Relaxed structures: I-42d CuAlTe2(001) on P-3m1 BaMg2P2(10-11)

4 cells of CuAlTe2(001) on 4 of BaMg2P2(10-11), with [1-10] along [1-210]; the film is strained by +2.2% and −0.5% in the plane and −1.0% along its normal. The learned potential PET-MAD placed the film on the substrate, for up to three pairs of terminations. DFT then relaxed up to 6 Å on each side of the interface, with the rest of the substrate held and the rest of the film rigid, and the same atoms of each slab alone.

The interface (28 Al, 28 Ba, 28 Cu, 56 Mg, 56 P and 56 Te atoms), relaxed in r2SCAN+rVV10:
252
Lattice="-8.7 0 0 0 -16.9263 0 0 0 60.48" pbc="T T F"
Mg -4.349 -13.741 7.509
Mg 0 -13.741 7.509
Mg -6.524 -5.278 7.509
Mg -2.175 -5.278 7.509
P -6.523 -12.518 7.903
P -2.173 -12.518 7.903
P -8.698 -4.054 7.903
P -4.348 -4.054 7.903
Ba -8.697 -10.03 8.011
Ba -4.348 -10.03 8.011
Ba -6.522 -1.567 8.011
Ba -2.172 -1.567 8.011
P -4.35 -16.107 8.352
P 0 -16.107 8.352
P -6.525 -7.644 8.352
P -2.175 -7.644 8.352
Mg -6.524 -14.935 9.176
Mg -2.174 -14.935 9.176
Mg -8.699 -6.472 9.176
Mg -4.349 -6.472 9.176
Mg -6.525 -12.075 10.49
Mg -2.175 -12.075 10.49
Mg -4.35 -3.612 10.49
Mg 0 -3.612 10.49
P -4.351 -10.827 11.244
P 0 -10.827 11.244
P -6.526 -2.363 11.244
P -2.175 -2.363 11.244
Ba -4.35 -16.855 11.495
Ba 0 -16.855 11.495
Ba -6.525 -8.392 11.495
Ba -2.175 -8.392 11.495
P -6.526 -14.4 11.709
P -2.176 -14.4 11.709
P -4.351 -5.937 11.709
P -0.001 -5.937 11.709
Mg -4.35 -13.168 12.453
Mg 0 -13.168 12.453
Mg -6.525 -4.705 12.453
Mg -2.175 -4.705 12.453
Mg -4.35 -10.387 13.875
Mg 0 -10.387 13.875
Mg -6.525 -1.924 13.875
Mg -2.175 -1.924 13.875
P -6.525 -9.149 14.662
P -2.175 -9.149 14.662
P -4.35 -0.685 14.662
P 0 -0.685 14.662
Ba -6.525 -15.171 14.851
Ba -2.175 -15.171 14.851
Ba -4.35 -6.708 14.851
Ba 0 -6.708 14.851
P -4.35 -12.73 15.04
P 0 -12.73 15.04
P -6.525 -4.267 15.04
P -2.175 -4.267 15.04
Mg -6.525 -11.491 15.827
Mg -2.175 -11.491 15.827
Mg -4.35 -3.028 15.827
Mg 0 -3.028 15.827
Mg -6.525 -8.71 17.249
Mg -2.175 -8.71 17.249
Mg -4.35 -0.247 17.249
Mg 0 -0.247 17.249
P -6.525 -15.935 18.035
P -2.175 -15.935 18.035
P -4.35 -7.472 18.035
P 0 -7.472 18.035
Ba -4.35 -13.494 18.224
Ba 0 -13.494 18.224
Ba -6.525 -5.031 18.224
Ba -2.175 -5.031 18.224
P -6.525 -11.053 18.413
P -2.175 -11.053 18.413
P -4.35 -2.59 18.413
P 0 -2.59 18.413
Mg -4.35 -9.814 19.2
Mg 0 -9.814 19.2
Mg -6.525 -1.351 19.2
Mg -2.175 -1.351 19.2
Mg -6.525 -15.496 20.622
Mg -2.175 -15.496 20.622
Mg -4.35 -7.033 20.622
Mg 0 -7.033 20.622
P -4.35 -14.258 21.409
P 0 -14.258 21.409
P -6.525 -5.795 21.409
P -2.175 -5.795 21.409
Ba -6.525 -11.817 21.598
Ba -2.175 -11.817 21.598
Ba -4.35 -3.354 21.598
Ba 0 -3.354 21.598
P -4.35 -9.376 21.787
P 0 -9.376 21.787
P -6.525 -0.913 21.787
P -2.175 -0.913 21.787
Mg -4.35 -16.601 22.573
Mg 0 -16.601 22.573
Mg -6.525 -8.138 22.573
Mg -2.175 -8.138 22.573
Mg -4.35 -13.819 23.996
Mg 0 -13.819 23.996
Mg -6.525 -5.356 23.996
Mg -2.175 -5.356 23.996
P -6.526 -12.583 24.733
P -2.176 -12.582 24.739
P -8.699 -4.119 24.738
P -4.349 -4.121 24.732
Ba -8.696 -10.118 24.98
Ba -4.36 -10.111 24.962
Ba -2.179 -1.653 24.976
Ba -6.515 -1.648 24.962
P -8.697 -16.156 25.196
P -4.343 -16.162 25.208
P -6.532 -7.698 25.209
P -2.177 -7.693 25.2
Mg -6.511 -14.92 25.964
Mg -2.176 -14.919 25.966
Mg -8.699 -6.453 25.967
Mg -4.363 -6.458 25.961
Mg -6.511 -12.074 27.282
Mg -2.175 -12.055 27.286
Mg -4.363 -3.609 27.278
Mg 0.001 -3.586 27.284
P -8.698 -10.877 28.104
P -4.357 -10.85 28.061
P -6.517 -2.388 28.067
P -2.176 -2.409 28.095
P -6.493 -14.448 28.535
P -2.169 -14.429 28.537
Ba -2.217 -8.477 28.478
P -4.378 -5.986 28.533
P -0.009 -5.955 28.54
Ba -8.651 -0.014 28.465
Ba -6.563 -8.485 28.598
Ba -4.31 -0.021 28.59
Mg -8.672 -13.232 29.014
Mg -2.206 -4.752 29.03
Mg -4.326 -13.185 29.097
Mg -6.545 -4.717 29.102
Te -5.664 -12.109 31.546
Te -0.466 -7.789 31.498
Te -4.965 -3.744 31.482
Te -1.488 -16.245 31.573
Cu -0.837 -14.941 33.595
Cu -5.074 -10.739 33.569
Al -0.706 -9.117 33.63
Cu -0.735 -6.476 33.602
Cu -5.184 -2.343 33.574
Al -5.248 -13.305 33.706
Al -5.07 -4.91 33.683
Al -0.909 -0.625 33.655
Te -3.004 -14.164 34.822
Te -2.98 -9.901 34.786
Te -7.324 -5.654 34.844
Te -7.334 -1.496 34.754
Te -7.454 -14.179 34.857
Te -7.225 -9.972 34.853
Te -2.865 -5.766 34.855
Te -3.096 -1.468 34.857
Al -7.248 -16.322 36.35
Cu -2.919 -16.278 36.343
Al -2.898 -12.032 36.344
Al -7.242 -7.814 36.35
Cu -7.272 -12.072 36.361
Cu -2.923 -7.856 36.373
Cu -7.267 -3.556 36.351
Al -2.889 -3.602 36.36
Te -0.754 -16.302 37.815
Te -5.067 -16.232 37.813
Te -5.104 -12.071 37.815
Te -0.717 -12 37.813
Te -5.067 -7.769 37.813
Te -0.754 -7.839 37.815
Te -5.104 -3.608 37.815
Te -0.717 -3.537 37.813
Cu -5.079 -14.153 39.327
Al -0.735 -14.151 39.316
Al -5.085 -9.919 39.316
Cu -0.729 -9.921 39.327
Cu -5.079 -5.689 39.327
Al -0.735 -5.688 39.316
Al -5.085 -1.456 39.316
Cu -0.729 -1.458 39.327
Te -7.228 -14.193 40.772
Te -2.936 -14.103 40.777
Te -2.878 -9.961 40.772
Te -7.286 -9.871 40.777
Te -7.228 -5.729 40.772
Te -2.936 -5.64 40.777
Te -2.878 -1.498 40.772
Te -7.286 -1.408 40.777
Cu -7.258 -16.259 42.301
Al -2.91 -16.265 42.266
Al -7.26 -12.033 42.266
Cu -2.908 -12.028 42.301
Cu -7.258 -7.796 42.301
Al -2.91 -7.802 42.266
Al -7.26 -3.57 42.266
Cu -2.908 -3.564 42.301
Te -5.104 -16.302 43.735
Te -0.717 -16.232 43.734
Te -0.754 -12.071 43.735
Te -5.067 -12 43.734
Te -5.104 -7.839 43.735
Te -0.717 -7.769 43.734
Te -0.754 -3.608 43.735
Te -5.067 -3.537 43.734
Al -5.085 -14.151 45.237
Cu -0.729 -14.153 45.247
Cu -5.079 -9.921 45.247
Al -0.735 -9.919 45.237
Al -5.085 -5.688 45.237
Cu -0.729 -5.689 45.247
Cu -5.079 -1.458 45.247
Al -0.735 -1.456 45.237
Te -2.878 -14.193 46.692
Te -7.286 -14.103 46.698
Te -7.228 -9.961 46.692
Te -2.936 -9.871 46.698
Te -2.878 -5.729 46.692
Te -7.286 -5.64 46.698
Te -7.228 -1.498 46.692
Te -2.936 -1.408 46.698
Al -7.273 -16.288 48.178
Al -2.923 -12.057 48.178
Al -7.273 -7.825 48.178
Al -2.923 -3.594 48.178
Cu -2.904 -16.254 48.258
Cu -7.254 -12.022 48.258
Cu -2.904 -7.791 48.258
Cu -7.254 -3.559 48.258
Te -0.731 -16.249 49.69
Te -5.102 -16.111 49.654
Te -5.081 -12.017 49.69
Te -0.752 -11.88 49.654
Te -0.731 -7.786 49.69
Te -5.102 -7.648 49.654
Te -5.081 -3.554 49.69
Te -0.752 -3.417 49.654
Al -0.006 -14.052 50.92
Al -4.356 -9.82 50.92
Al -0.006 -5.589 50.92
Al -4.356 -1.357 50.92
Cu -6.015 -14.107 50.993
Cu -1.665 -9.875 50.993
Cu -6.015 -5.644 50.993
Cu -1.665 -1.412 50.993
Te -7.429 -13.799 52.995
Te -3.079 -9.567 52.995
Te -7.429 -5.336 52.995
Te -3.079 -1.104 52.995

The strained slab of I-42d CuAlTe2(001) alone (28 Al, 28 Cu and 56 Te atoms), relaxed in r2SCAN+rVV10:
112
Lattice="-8.7 0 0 0 -16.9263 0 0 0 34.56" pbc="T T F"
Te -1.031 -16.396 6.548
Te -5.384 -12.164 6.548
Te -1.029 -7.932 6.548
Te -5.384 -3.701 6.549
Cu -0.686 -14.973 8.55
Al -5.121 -13.457 8.609
Cu -5.036 -10.741 8.55
Al -0.769 -9.225 8.609
Cu -0.687 -6.509 8.552
Al -5.12 -4.993 8.609
Cu -5.033 -2.277 8.55
Al -0.768 -0.762 8.609
Te -2.877 -14.167 9.813
Te -7.226 -9.936 9.814
Te -2.877 -5.705 9.814
Te -7.225 -1.473 9.813
Te -7.349 -14.126 9.872
Te -2.999 -9.895 9.87
Te -7.349 -5.662 9.872
Te -2.998 -1.431 9.872
Al -7.229 -16.277 11.371
Cu -2.911 -16.24 11.371
Cu -7.261 -12.009 11.371
Al -2.879 -12.046 11.371
Al -7.229 -7.814 11.371
Cu -2.911 -7.778 11.371
Al -2.879 -3.582 11.371
Cu -7.261 -3.545 11.371
Te -0.74 -16.288 12.829
Te -5.052 -16.217 12.827
Te -5.09 -12.056 12.829
Te -0.702 -11.986 12.827
Te -5.052 -7.754 12.827
Te -0.74 -7.824 12.829
Te -5.09 -3.593 12.829
Te -0.702 -3.523 12.827
Cu -5.064 -14.138 14.341
Al -0.721 -14.136 14.33
Al -5.071 -9.905 14.33
Cu -0.715 -9.906 14.341
Cu -5.064 -5.675 14.341
Al -0.721 -5.673 14.33
Al -5.071 -1.441 14.33
Cu -0.715 -1.443 14.341
Te -7.214 -14.178 15.785
Te -2.922 -14.088 15.791
Te -7.272 -9.857 15.791
Te -2.864 -9.946 15.785
Te -7.214 -5.715 15.785
Te -2.922 -5.625 15.791
Te -2.864 -1.483 15.785
Te -7.272 -1.393 15.791
Al -2.895 -16.25 17.28
Cu -7.244 -16.244 17.315
Al -7.245 -12.019 17.28
Cu -2.893 -12.013 17.315
Cu -7.244 -7.781 17.315
Al -2.895 -7.787 17.28
Al -7.245 -3.556 17.28
Cu -2.893 -3.55 17.315
Te -5.09 -16.288 18.749
Te -0.702 -16.217 18.748
Te -0.74 -12.056 18.749
Te -5.052 -11.986 18.748
Te -5.09 -7.824 18.749
Te -0.702 -7.754 18.748
Te -0.74 -3.593 18.749
Te -5.052 -3.523 18.748
Al -5.071 -14.136 20.251
Cu -0.715 -14.138 20.261
Cu -5.064 -9.906 20.261
Al -0.721 -9.905 20.251
Al -5.071 -5.673 20.251
Cu -0.715 -5.675 20.261
Cu -5.064 -1.443 20.261
Al -0.721 -1.441 20.251
Te -2.864 -14.178 21.706
Te -7.272 -14.088 21.712
Te -7.214 -9.946 21.706
Te -2.922 -9.857 21.712
Te -2.864 -5.715 21.706
Te -7.272 -5.625 21.712
Te -7.214 -1.483 21.706
Te -2.922 -1.393 21.712
Al -7.258 -16.274 23.191
Al -2.908 -12.042 23.191
Al -7.258 -7.811 23.191
Al -2.908 -3.579 23.191
Cu -2.889 -16.239 23.272
Cu -7.239 -12.008 23.272
Cu -2.889 -7.776 23.272
Cu -7.239 -3.545 23.272
Te -0.717 -16.234 24.704
Te -5.088 -16.097 24.668
Te -5.067 -12.002 24.704
Te -0.738 -11.865 24.668
Te -0.717 -7.771 24.704
Te -5.088 -7.633 24.668
Te -5.067 -3.539 24.704
Te -0.738 -3.402 24.668
Al -8.691 -14.037 25.934
Al -4.341 -9.806 25.934
Al -8.691 -5.574 25.934
Al -4.341 -1.343 25.934
Cu -6.001 -14.092 26.007
Cu -1.651 -9.861 26.007
Cu -6.001 -5.629 26.007
Cu -1.651 -1.397 26.007
Te -7.414 -13.784 28.009
Te -3.064 -9.553 28.009
Te -7.414 -5.321 28.009
Te -3.064 -1.09 28.009
